Relaxed structures: P-62m TaN(10-10) on Pm-3m YPt3(111)

2 cells of TaN(10-10) on 1 of YPt3(111), with [1-213] along [10-1]; the film is strained by −0.5% and −3.6% in the plane and +1.9% along its normal. The learned potential PET-MAD placed the film on the substrate, for up to three pairs of terminations. DFT then relaxed up to 6 Å on each side of the interface, with the rest of the substrate held and the rest of the film rigid, and the same atoms of each slab alone.

The interface (18 N, 15 Pt, 18 Ta and 5 Y atoms), relaxed in r2SCAN+rVV10:
56
Lattice="5.7816 0 0 -2.8908 5.007 0 0 0 38.4" pbc="T T F"
Y -0.003 3.342 7.261
Pt 1.435 0.833 7.487
Pt 4.347 0.832 7.487
Pt 2.889 3.358 7.489
Y 0 0.002 9.8
Pt -1.427 2.518 9.792
Pt 1.426 2.517 9.792
Pt 0 4.988 9.792
Pt 0 1.669 12.142
Y 2.891 1.669 12.142
Pt -1.445 4.173 12.142
Pt 1.445 4.173 12.142
Pt 1.416 0.817 14.486
Pt 4.327 0.832 14.512
Y -0.023 3.325 14.483
Pt 2.882 3.327 14.51
Pt 2.908 0.06 16.846
Pt 1.504 2.481 16.845
Pt 4.309 2.477 16.936
Y 2.874 4.987 16.886
Ta 1.97 1.137 19.12
N -1.268 2.602 19.135
Ta 0.439 3.587 19.051
N 0.273 0.154 19.191
Ta 4.883 1.142 20.589
Ta 3.432 3.654 20.59
N 1.346 4.113 20.84
N 2.809 1.621 20.899
N 0.644 0.37 21.896
N -0.8 2.873 21.881
Ta 1.249 2.39 22.15
Ta -0.195 4.891 22.149
N 2.427 1.4 23.668
Ta 4.162 2.399 23.671
N 0.981 3.904 23.663
Ta 2.715 4.901 23.675
Ta 1.267 2.401 25.18
Ta -0.178 4.905 25.18
N 0.653 0.37 25.469
N -0.792 2.874 25.469
N 2.821 1.622 26.431
N 1.375 4.125 26.431
Ta 4.877 1.141 26.729
Ta 3.432 3.645 26.729
Ta 2.004 1.149 28.227
Ta 0.558 3.653 28.227
N 0.261 0.143 28.263
N -1.185 2.646 28.263
Ta 4.823 1.108 29.779
Ta 3.377 3.612 29.779
N 2.757 1.583 30.116
N 1.312 4.087 30.116
N 0.541 0.304 31.102
Ta 1.067 2.28 31.109
N -0.904 2.807 31.102
Ta -0.379 4.784 31.109

The strained slab of P-62m TaN(10-10) alone (18 N and 18 Ta atoms), relaxed in r2SCAN+rVV10:
36
Lattice="5.7816 0 0 -2.8908 5.007 0 0 0 25.6" pbc="T T F"
Ta 1.949 1.121 6.834
Ta 0.503 3.624 6.834
N 0.29 0.166 6.907
N -1.155 2.67 6.907
Ta 4.894 1.156 8.299
Ta 3.448 3.66 8.299
N 2.782 1.607 8.582
N 1.337 4.111 8.582
N 0.635 0.366 9.628
N -0.811 2.87 9.628
Ta 1.243 2.387 9.882
Ta -0.203 4.89 9.882
N 2.416 1.396 11.395
Ta 4.151 2.396 11.408
N 0.971 3.9 11.395
Ta 2.706 4.899 11.408
Ta 1.256 2.397 12.911
Ta -0.189 4.901 12.911
N 0.642 0.366 13.2
N -0.803 2.87 13.2
N 2.81 1.618 14.162
N 1.365 4.121 14.162
Ta 4.866 1.137 14.459
Ta 3.421 3.641 14.459
N 0.25 0.139 15.994
Ta 1.993 1.145 15.957
N -1.196 2.642 15.994
Ta 0.548 3.649 15.957
Ta 4.812 1.104 17.509
Ta 3.367 3.608 17.509
N 2.747 1.579 17.847
N 1.301 4.083 17.847
N 0.531 0.3 18.832
Ta 1.056 2.276 18.839
N -0.915 2.803 18.832
Ta -0.389 4.78 18.839

The interface (18 N, 15 Pt, 18 Ta and 5 Y atoms), relaxed in r2SCAN+rVV10:
56
Lattice="5.7816 0 0 -2.8908 5.007 0 0 0 38.4" pbc="T T F"
Y -0.003 3.342 7.184
Pt 1.435 0.833 7.411
Pt 4.347 0.832 7.411
Pt 2.889 3.358 7.412
Y 0 0.002 9.724
Pt -1.427 2.518 9.716
Pt 1.426 2.517 9.716
Pt 0 4.988 9.716
Pt 0 1.669 12.066
Y 2.891 1.669 12.066
Pt -1.445 4.173 12.066
Pt 1.445 4.173 12.066
Pt 1.406 0.808 14.426
Pt 4.334 0.798 14.435
Y -0.025 3.32 14.385
Pt 2.863 3.343 14.438
Pt -1.408 2.515 16.741
Pt 2.913 0.088 16.769
Pt 1.528 2.469 16.771
Y 2.848 4.968 16.951
Ta 0.32 3.527 18.953
Ta 1.876 1.087 19.052
N -0.186 1.496 19.258
N -1.69 4.102 19.259
N 3.45 0.295 20.196
N 1.979 2.844 20.196
Ta 4.04 2.334 20.547
Ta 2.59 4.836 20.542
N -0.575 1.346 22.048
Ta 1.166 2.347 22.006
N -2.014 3.839 22.049
Ta -0.278 4.849 22.007
Ta 4.04 2.334 23.554
Ta 2.594 4.837 23.553
N 3.428 0.313 23.824
N 1.981 2.817 23.824
N -0.183 1.561 24.8
N -1.628 4.065 24.8
Ta 1.876 1.089 25.088
Ta 0.43 3.592 25.088
N 3.055 0.098 26.615
Ta 4.781 1.094 26.603
N 1.609 2.601 26.615
Ta 3.336 3.597 26.603
Ta 1.862 1.076 28.131
Ta 0.417 3.579 28.131
N -0.201 1.553 28.39
N -1.646 4.056 28.39
N 3.391 0.288 29.464
N 1.945 2.791 29.464
Ta 4.071 2.35 29.707
Ta 2.625 4.854 29.707
N -0.462 1.401 31.088
N -1.907 3.905 31.088
Ta 1.167 2.339 31.238
Ta -0.278 4.843 31.238

The strained slab of P-62m TaN(10-10) alone (18 N and 18 Ta atoms), relaxed in r2SCAN+rVV10:
36
Lattice="5.7816 0 0 -2.8908 5.007 0 0 0 25.6" pbc="T T F"
Ta 1.78 1.025 6.724
Ta 0.334 3.529 6.724
N -0.189 1.56 6.866
N -1.634 4.063 6.866
N 3.456 0.325 7.774
N 2.01 2.829 7.774
Ta 4.04 2.333 8.146
Ta 2.595 4.836 8.145
N -0.559 1.345 9.648
Ta 1.179 2.35 9.611
N -2.005 3.848 9.648
Ta -0.267 4.853 9.611
Ta 4.048 2.335 11.157
Ta 2.603 4.838 11.157
N 3.436 0.315 11.423
N 1.991 2.819 11.423
N -0.175 1.562 12.402
N -1.62 4.066 12.402
Ta 1.884 1.09 12.69
Ta 0.438 3.594 12.69
N 3.063 0.099 14.217
Ta 4.789 1.095 14.205
N 1.617 2.602 14.217
Ta 3.344 3.598 14.205
Ta 1.87 1.077 15.733
Ta 0.425 3.58 15.733
N -0.193 1.554 15.992
N -1.638 4.057 15.992
N 3.399 0.289 17.066
N 1.953 2.792 17.066
Ta 4.079 2.352 17.309
Ta 2.633 4.855 17.309
N -0.454 1.403 18.69
N -1.899 3.906 18.69
Ta 1.175 2.34 18.84
Ta -0.27 4.844 18.84

The interface (18 N, 15 Pt, 18 Ta and 5 Y atoms), relaxed in r2SCAN+rVV10:
56
Lattice="5.7816 0 0 -2.8908 5.007 0 0 0 38.4" pbc="T T F"
Y -0.003 3.342 7.051
Pt 1.435 0.833 7.278
Pt 4.347 0.832 7.278
Pt 2.889 3.358 7.279
Y 0 0.002 9.591
Pt -1.427 2.518 9.583
Pt 1.426 2.517 9.583
Pt 0 4.988 9.583
Pt 0 1.669 11.933
Y 2.891 1.669 11.933
Pt -1.445 4.173 11.933
Pt 1.445 4.173 11.933
Pt 1.403 0.819 14.287
Pt 4.321 0.811 14.274
Y -0.024 3.331 14.266
Pt 2.886 3.332 14.312
Pt 2.868 0.116 16.634
Pt 1.473 2.477 16.627
Pt 4.337 2.455 16.639
Y 2.773 4.924 16.767
N -0.426 1.578 18.649
N -1.91 4.194 18.725
Ta 0.07 3.582 18.835
Ta 1.592 1.123 18.929
N 2.826 0.136 20.383
Ta 4.543 1.153 20.408
N 1.348 2.675 20.377
Ta 3.087 3.662 20.434
Ta 1.658 1.156 21.92
Ta 0.211 3.66 21.911
N -0.399 1.639 22.206
N -1.843 4.146 22.218
N 3.216 0.386 23.179
N 1.77 2.89 23.178
Ta 3.821 2.407 23.46
Ta 2.375 4.912 23.458
N -0.795 1.416 24.971
Ta 0.941 2.404 24.971
N -2.241 3.92 24.971
Ta -0.505 4.907 24.971
Ta 3.807 2.398 26.504
Ta 2.362 4.901 26.504
N 3.194 0.372 26.765
N 1.749 2.875 26.765
N -0.433 1.617 27.795
N -1.878 4.121 27.795
Ta 1.639 1.143 28.01
Ta 0.193 3.646 28.01
N 2.837 0.165 29.51
N 1.391 2.668 29.51
Ta 4.568 1.169 29.642
Ta 3.123 3.672 29.642
Ta 1.522 1.079 30.931
Ta 0.076 3.583 30.931
N -0.304 1.689 31.359
N -1.749 4.193 31.359

The strained slab of P-62m TaN(10-10) alone (18 N and 18 Ta atoms), relaxed in r2SCAN+rVV10:
36
Lattice="5.7816 0 0 -2.8908 5.007 0 0 0 25.92" pbc="T T F"
N -0.117 1.79 6.485
N -1.562 4.293 6.485
Ta 1.604 1.116 7.037
Ta 0.159 3.62 7.037
Ta 4.647 1.206 8.265
Ta 3.202 3.71 8.265
N 2.926 0.21 8.478
N 1.481 2.713 8.478
Ta 1.711 1.178 9.938
Ta 0.266 3.681 9.938
N -0.38 1.64 10.132
N -1.825 4.143 10.132
N 3.269 0.407 11.181
N 1.823 2.911 11.181
Ta 3.872 2.426 11.439
Ta 2.426 4.93 11.439
N -0.745 1.435 12.959
Ta 0.992 2.422 12.959
N -2.19 3.938 12.959
Ta -0.454 4.926 12.959
Ta 3.858 2.416 14.492
Ta 2.413 4.92 14.492
N 3.245 0.391 14.753
N 1.8 2.894 14.753
N -0.382 1.636 15.783
N -1.827 4.139 15.783
Ta 1.689 1.162 15.998
Ta 0.244 3.665 15.998
N 2.888 0.184 17.498
N 1.442 2.687 17.498
Ta 4.619 1.188 17.63
Ta 3.174 3.691 17.63
Ta 1.573 1.098 18.919
Ta 0.127 3.602 18.919
N -0.253 1.708 19.347
N -1.698 4.212 19.347
